Relaxed structures: FePt8

The outermost plane of Pt on both faces of a (100) film of FePt8 was replaced by Cu, Pd or Ag. The film has 18 atoms in its cell. They relaxed, at the in-plane lattice that an earlier step gave it.

A (100) film of FePt8, about 8 Å thick ({110} on the underlying cubic axes), spin-polarized, relaxed in PBEsol:
18
Lattice="3.8829 0 0 0 8.2599 0 0 0 19.9513" pbc="T T F"
Pt 0 0 6.644
Pt 0 2.814 6.619
Pt 0 5.446 6.619
Fe 1.941 4.13 7.819
Pt 1.941 1.401 7.894
Pt 1.941 6.859 7.894
Pt 0 2.779 9.243
Pt 0 5.48 9.243
Pt 0 0 9.383
Pt 1.941 4.13 10.569
Pt 1.941 1.351 10.708
Pt 1.941 6.909 10.708
Fe 0 0 12.132
Pt 0 2.729 12.057
Pt 0 5.531 12.057
Pt 1.941 1.316 13.332
Pt 1.941 4.13 13.308
Pt 1.941 6.944 13.332

A (100) film of FePt8, about 8 Å thick ({110} on the underlying cubic axes), with Cu for the outermost Pt, spin-polarized, relaxed in PBEsol:
18
Lattice="3.8829 0 0 0 8.2599 0 0 0 19.7138" pbc="T T F"
Cu 0 2.803 6.63
Cu 0 5.457 6.63
Cu 0 0 6.677
Pt 1.941 1.423 7.716
Pt 1.941 6.837 7.716
Fe 1.941 4.13 7.858
Pt 0 2.779 9.124
Pt 0 5.48 9.124
Pt 0 0 9.204
Pt 1.941 4.13 10.51
Pt 1.941 1.351 10.59
Pt 1.941 6.909 10.59
Fe 0 0 11.856
Pt 0 2.707 11.997
Pt 0 5.553 11.997
Cu 1.941 4.13 13.036
Cu 1.941 1.327 13.083
Cu 1.941 6.933 13.083

A (100) film of FePt8, about 8 Å thick ({110} on the underlying cubic axes), with Pd for the outermost Pt, spin-polarized, relaxed in PBEsol:
18
Lattice="3.8829 0 0 0 8.2599 0 0 0 19.7138" pbc="T T F"
Pd 0 0 6.511
Pd 0 2.795 6.477
Pd 0 5.465 6.477
Pt 1.941 1.402 7.798
Fe 1.941 4.13 7.8
Pt 1.941 6.858 7.798
Pt 0 2.784 9.098
Pt 0 5.476 9.098
Pt 0 0 9.238
Pt 1.941 4.13 10.476
Pt 1.941 1.346 10.616
Pt 1.941 6.914 10.616
Fe 0 0 11.914
Pt 0 2.728 11.916
Pt 0 5.532 11.916
Pd 1.941 1.335 13.236
Pd 1.941 4.13 13.203
Pd 1.941 6.925 13.236

A (100) film of FePt8, about 8 Å thick ({110} on the underlying cubic axes), with Ag for the outermost Pt, spin-polarized, relaxed in PBEsol:
18
Lattice="3.8829 0 0 0 8.2599 0 0 0 19.7138" pbc="T T F"
Ag 0 2.773 6.323
Ag 0 5.487 6.323
Ag 0 0 6.371
Pt 1.941 1.417 7.799
Pt 1.941 6.843 7.799
Fe 1.941 4.13 7.903
Pt 0 2.787 9.091
Pt 0 5.473 9.091
Pt 0 0 9.194
Pt 1.941 4.13 10.519
Pt 1.941 1.343 10.623
Pt 1.941 6.917 10.623
Fe 0 0 11.811
Pt 0 2.713 11.915
Pt 0 5.547 11.915
Ag 1.941 4.13 13.342
Ag 1.941 1.357 13.391
Ag 1.941 6.903 13.391
